Relaxed structures from a DFT study of atomic H adsorbed on Al/Ni-terminated NiAl(110) precovered with 8.5 CH3 per nm²

They can include metastable forms and reference structures, such as a clean host or a free molecule. Learned potentials proposed many of the starting structures, and made any amorphous part.

A slab (Al32C8H25Ni32), relaxed in rev-vdW-DF2 with the first 32 atoms held:
97
Lattice="9.9787 0 0 -3.3262 9.408 0 0 0 22.5" pbc="T T F"
Ni 0 0 6
Al 2.495 0 6
Ni 4.989 0 6
Al 7.484 0 6
Al -0.832 2.352 6
Ni 1.663 2.352 6
Al 4.158 2.352 6
Ni 6.652 2.352 6
Ni -1.663 4.704 6
Al 0.832 4.704 6
Ni 3.326 4.704 6
Al 5.821 4.704 6
Al -2.495 7.056 6
Ni 0 7.056 6
Al 2.495 7.056 6
Ni 4.989 7.056 6
Al 0.832 1.176 8.037
Ni 3.326 1.176 8.037
Al 5.821 1.176 8.037
Ni 8.316 1.176 8.037
Ni 0 3.528 8.037
Al 2.495 3.528 8.037
Ni 4.989 3.528 8.037
Al 7.484 3.528 8.037
Al -0.832 5.88 8.037
Ni 1.663 5.88 8.037
Al 4.158 5.88 8.037
Ni 6.653 5.88 8.037
Ni -1.663 8.232 8.037
Al 0.832 8.232 8.037
Ni 3.326 8.232 8.037
Al 5.821 8.232 8.037
Al 4.178 2.344 9.962
Al 0.861 4.705 9.972
Al -2.48 7.04 9.962
Al 2.51 7.045 10.018
Al 4.167 9.38 9.972
Ni 0.03 0.001 10.111
Al -0.808 2.335 10.144
Ni 1.672 2.324 10.111
Ni 6.697 2.349 10.105
Ni -1.646 4.662 10.105
Ni 3.379 4.732 10.112
Al 5.853 4.681 10.102
Ni 4.98 6.997 10.112
Ni 0.04 7.089 10.097
Al -0.828 9.405 10.113
Ni 1.645 9.36 10.097
Ni 3.372 1.309 11.942
Ni 4.925 3.441 11.941
Ni 1.663 5.906 11.941
Ni 6.713 5.971 11.941
Ni -1.773 8.144 11.942
Ni 3.301 8.223 11.941
Ni 8.188 1.035 11.958
Al 5.792 1.161 12.007
Al 2.485 3.58 12.024
Ni 0.091 3.695 11.958
Al -0.827 5.912 12.007
Al 5.769 8.225 12.024
Al 0.832 1.176 12.288
Al 7.527 3.497 12.298
Al 4.245 5.819 12.389
Al 0.766 8.278 12.378
H 2.423 7.107 12.774
C 4.669 2.01 13.653
C 1.337 4.321 13.697
C -2.005 6.686 13.653
C 4.689 9.062 13.697
H 8.093 0.709 14.03
H 3.702 1.628 14.036
H 4.767 3.058 14.003
H 0.371 3.891 14.031
H 7.018 6.247 14.002
H -1.964 7.725 14.037
H 1.386 5.355 14.083
H 3.733 8.667 14.084
H 5.439 1.451 14.223
H -1.222 6.143 14.223
C 0.828 1.18 14.334
C 7.518 3.504 14.347
H 2.108 3.765 14.269
H 5.474 8.526 14.269
C 4.264 5.808 14.438
C 0.684 8.335 14.418
H 0.746 0.162 14.744
H 1.755 1.609 14.743
H -0.013 1.766 14.739
H 6.682 4.105 14.736
H 7.415 2.491 14.765
H 8.445 3.926 14.765
H 3.409 6.383 14.829
H 0.596 7.314 14.823
H 1.622 8.749 14.824
H -0.147 8.928 14.829
H 4.195 4.794 14.863
H 5.177 6.259 14.859

A slab (Al32C8H25Ni32), relaxed in rev-vdW-DF2 with the first 32 atoms held:
97
Lattice="9.9787 0 0 -3.3262 9.408 0 0 0 22.5" pbc="T T F"
Ni 0 0 6
Al 2.495 0 6
Ni 4.989 0 6
Al 7.484 0 6
Al -0.832 2.352 6
Ni 1.663 2.352 6
Al 4.158 2.352 6
Ni 6.652 2.352 6
Ni -1.663 4.704 6
Al 0.832 4.704 6
Ni 3.326 4.704 6
Al 5.821 4.704 6
Al -2.495 7.056 6
Ni 0 7.056 6
Al 2.495 7.056 6
Ni 4.989 7.056 6
Al 0.832 1.176 8.037
Ni 3.326 1.176 8.037
Al 5.821 1.176 8.037
Ni 8.316 1.176 8.037
Ni 0 3.528 8.037
Al 2.495 3.528 8.037
Ni 4.989 3.528 8.037
Al 7.484 3.528 8.037
Al -0.832 5.88 8.037
Ni 1.663 5.88 8.037
Al 4.158 5.88 8.037
Ni 6.653 5.88 8.037
Ni -1.663 8.232 8.037
Al 0.832 8.232 8.037
Ni 3.326 8.232 8.037
Al 5.821 8.232 8.037
Al 2.496 -0.001 9.945
Al -0.833 2.353 9.96
Al 5.84 4.691 9.95
Al 2.494 7.057 9.982
Al 4.172 2.343 10.074
Ni 6.641 2.299 10.095
Ni 1.665 2.384 10.06
Ni -1.617 4.733 10.095
Al 0.838 4.728 10.111
Ni 3.325 4.672 10.069
Al -2.481 7.046 10.073
Ni 5.019 7.068 10.07
Al 4.138 9.394 10.111
Ni 6.623 9.396 10.06
Ni 0.028 7.094 10.216
Ni 1.637 9.37 10.216
Ni 3.232 1.123 11.872
Ni 8.358 1.284 11.93
Ni -0.088 3.453 11.93
Ni 5.015 3.634 11.91
Ni 6.561 5.821 11.91
Ni -1.645 8.338 11.873
Al 0.802 1.196 12.005
Al 7.446 3.555 11.988
Al 4.136 5.895 11.975
Ni 1.711 5.989 11.96
Ni 3.239 8.15 11.96
Al 5.812 1.182 12.313
Al 2.496 3.529 12.275
Al -0.839 5.887 12.314
Al 5.819 8.23 12.275
Al 0.764 8.28 12.5
H 2.152 0.242 12.866
C -0.322 1.993 13.645
C 6.256 4.397 13.596
C 3.073 6.645 13.649
H 8.694 1.585 14.005
H -0.256 3.037 14.005
H 5.288 3.988 13.953
H 6.318 5.447 13.952
H 2.115 6.233 14.028
H 3.138 7.686 14.027
H 0.451 1.446 14.22
H 7.018 3.861 14.192
H 3.859 6.091 14.204
C 6.038 1.295 14.344
C 2.54 3.426 14.318
C -0.87 5.638 14.345
C 5.929 8.222 14.319
C 0.472 8.488 14.498
H 3.8 0.154 14.73
H 6.906 1.894 14.651
H 2.57 2.377 14.651
H 3.429 3.919 14.739
H -1.141 4.619 14.653
H 5.76 7.219 14.739
H -0.538 8.124 14.731
H 6.929 8.542 14.653
H 6.163 0.295 14.78
H 5.147 1.751 14.804
H 1.657 3.906 14.769
H 0.113 5.859 14.782
H -1.599 6.324 14.804
H 5.184 8.896 14.771
H 1.18 7.99 15.178

A slab (Al32C8H25Ni32), relaxed in rev-vdW-DF2 with the first 32 atoms held:
97
Lattice="9.9787 0 0 -3.3262 9.408 0 0 0 22.5" pbc="T T F"
Ni 0 0 6
Al 2.495 0 6
Ni 4.989 0 6
Al 7.484 0 6
Al -0.832 2.352 6
Ni 1.663 2.352 6
Al 4.158 2.352 6
Ni 6.652 2.352 6
Ni -1.663 4.704 6
Al 0.832 4.704 6
Ni 3.326 4.704 6
Al 5.821 4.704 6
Al -2.495 7.056 6
Ni 0 7.056 6
Al 2.495 7.056 6
Ni 4.989 7.056 6
Al 0.832 1.176 8.037
Ni 3.326 1.176 8.037
Al 5.821 1.176 8.037
Ni 8.316 1.176 8.037
Ni 0 3.528 8.037
Al 2.495 3.528 8.037
Ni 4.989 3.528 8.037
Al 7.484 3.528 8.037
Al -0.832 5.88 8.037
Ni 1.663 5.88 8.037
Al 4.158 5.88 8.037
Ni 6.653 5.88 8.037
Ni -1.663 8.232 8.037
Al 0.832 8.232 8.037
Ni 3.326 8.232 8.037
Al 5.821 8.232 8.037
Al 2.529 0.01 10.029
Al 4.174 2.337 9.953
Al 0.813 4.702 9.978
Ni 4.958 7.05 10.041
Al -2.482 7.07 9.98
Al 4.172 9.405 9.962
Ni 0.01 0.029 10.085
Ni 1.653 2.318 10.068
Al -0.832 2.374 10.115
Ni 6.69 2.369 10.097
Ni 3.345 4.712 10.078
Al 5.814 4.679 10.051
Al 2.487 7.04 10.121
Ni 1.67 9.357 10.098
Ni -1.667 4.743 10.225
Ni -0.004 7.03 10.197
Ni -1.647 8.297 11.845
Ni 8.234 1.086 11.943
Ni 3.344 1.269 11.912
Ni 4.884 3.469 11.917
Ni 1.548 5.786 11.948
Ni 6.627 5.94 11.852
Ni 3.417 8.339 11.933
Al 5.786 1.201 11.997
Al 2.455 3.536 11.979
Ni 0.025 3.641 11.964
Al 5.857 8.202 12.045
Al 0.823 1.191 12.304
Al 7.464 3.534 12.332
Al 4.139 5.865 12.32
Al 0.867 8.235 12.322
Al -0.945 5.963 12.426
H 6.454 6.848 13.114
C 4.601 2.051 13.602
C 1.337 4.297 13.632
C 4.662 9.054 13.644
H 8.047 0.695 13.996
H 3.636 1.637 13.962
H 4.656 3.105 13.951
H 0.368 3.897 14.001
H 1.409 5.335 14.012
H 3.709 8.638 14.021
H 5.369 1.525 14.201
H 2.108 3.732 14.196
H 5.447 8.524 14.221
C 0.868 1.082 14.348
C 7.453 3.321 14.366
C 4.077 5.865 14.363
C -1.242 6.284 14.409
C 1.068 8.36 14.353
H -1.361 7.363 14.585
H 0.882 0.033 14.684
H 7.218 2.302 14.703
H 7.784 5.815 14.684
H 5.041 6.233 14.747
H 1.933 8.957 14.672
H -0.009 1.572 14.8
H 1.765 1.562 14.768
H 8.427 3.589 14.8
H 6.699 3.995 14.803
H 3.934 4.855 14.779
H 3.277 6.501 14.771
H 1.182 7.362 14.797
H 0.171 8.818 14.798
H -0.459 5.915 15.09

A slab (Al32C8H24Ni32), relaxed in rev-vdW-DF2 with the first 32 atoms held:
96
Lattice="9.9787 0 0 -3.3262 9.408 0 0 0 22.5" pbc="T T F"
Ni 0 0 6
Al 2.495 0 6
Ni 4.989 0 6
Al 7.484 0 6
Al -0.832 2.352 6
Ni 1.663 2.352 6
Al 4.158 2.352 6
Ni 6.652 2.352 6
Ni -1.663 4.704 6
Al 0.832 4.704 6
Ni 3.326 4.704 6
Al 5.821 4.704 6
Al -2.495 7.056 6
Ni 0 7.056 6
Al 2.495 7.056 6
Ni 4.989 7.056 6
Al 0.832 1.176 8.037
Ni 3.326 1.176 8.037
Al 5.821 1.176 8.037
Ni 8.316 1.176 8.037
Ni 0 3.528 8.037
Al 2.495 3.528 8.037
Ni 4.989 3.528 8.037
Al 7.484 3.528 8.037
Al -0.832 5.88 8.037
Ni 1.663 5.88 8.037
Al 4.158 5.88 8.037
Ni 6.653 5.88 8.037
Ni -1.663 8.232 8.037
Al 0.832 8.232 8.037
Ni 3.326 8.232 8.037
Al 5.821 8.232 8.037
Al 4.172 2.342 9.963
Al 0.845 4.693 9.964
Al -2.48 7.046 9.963
Al 4.172 9.399 9.964
Ni 0.035 0.012 10.097
Al -0.817 2.342 10.105
Ni 1.663 2.315 10.097
Ni 6.686 2.365 10.097
Ni 3.359 4.716 10.096
Al 5.835 4.694 10.107
Ni 8.315 4.668 10.097
Al 2.51 7.045 10.106
Ni 4.989 7.021 10.096
Ni 0.034 7.067 10.095
Al -0.816 9.397 10.106
Ni 1.664 9.372 10.095
Ni 8.225 1.108 11.941
Ni 3.36 1.286 11.941
Ni 4.897 3.457 11.941
Ni 0.034 3.636 11.941
Ni 1.571 5.81 11.94
Ni 6.689 5.99 11.941
Ni -1.756 8.163 11.941
Ni 3.362 8.342 11.94
Al 5.789 1.198 12.009
Al 2.463 3.55 12.009
Al -0.863 5.902 12.009
Al 5.79 8.255 12.008
Al 0.836 1.173 12.31
Al 7.49 3.524 12.31
Al 4.165 5.875 12.308
Al 0.838 8.228 12.308
C 4.647 2.004 13.657
C 1.322 4.357 13.655
C -2.004 6.712 13.657
C 4.648 9.062 13.654
H 8.039 0.702 14.011
H 3.682 1.59 14.015
H 4.706 3.051 14.02
H 0.356 3.946 14.011
H 1.382 5.406 14.012
H 7.008 6.307 14.02
H -1.935 7.759 14.015
H 3.68 8.655 14.011
H 5.42 1.461 14.237
H 2.093 3.816 14.239
H -1.234 6.163 14.237
H 5.416 8.515 14.239
C 0.825 1.181 14.361
C 7.471 3.537 14.36
C 4.143 5.89 14.358
C 0.824 8.237 14.359
H 6.63 4.132 14.749
H 3.301 6.485 14.744
H 0.734 0.165 14.775
H 1.752 1.607 14.775
H -0.015 1.774 14.758
H 7.377 2.522 14.777
H 8.397 3.964 14.777
H 4.049 4.875 14.776
H 5.068 6.317 14.776
H 0.732 7.221 14.772
H 1.752 8.663 14.772
H -0.015 8.831 14.754
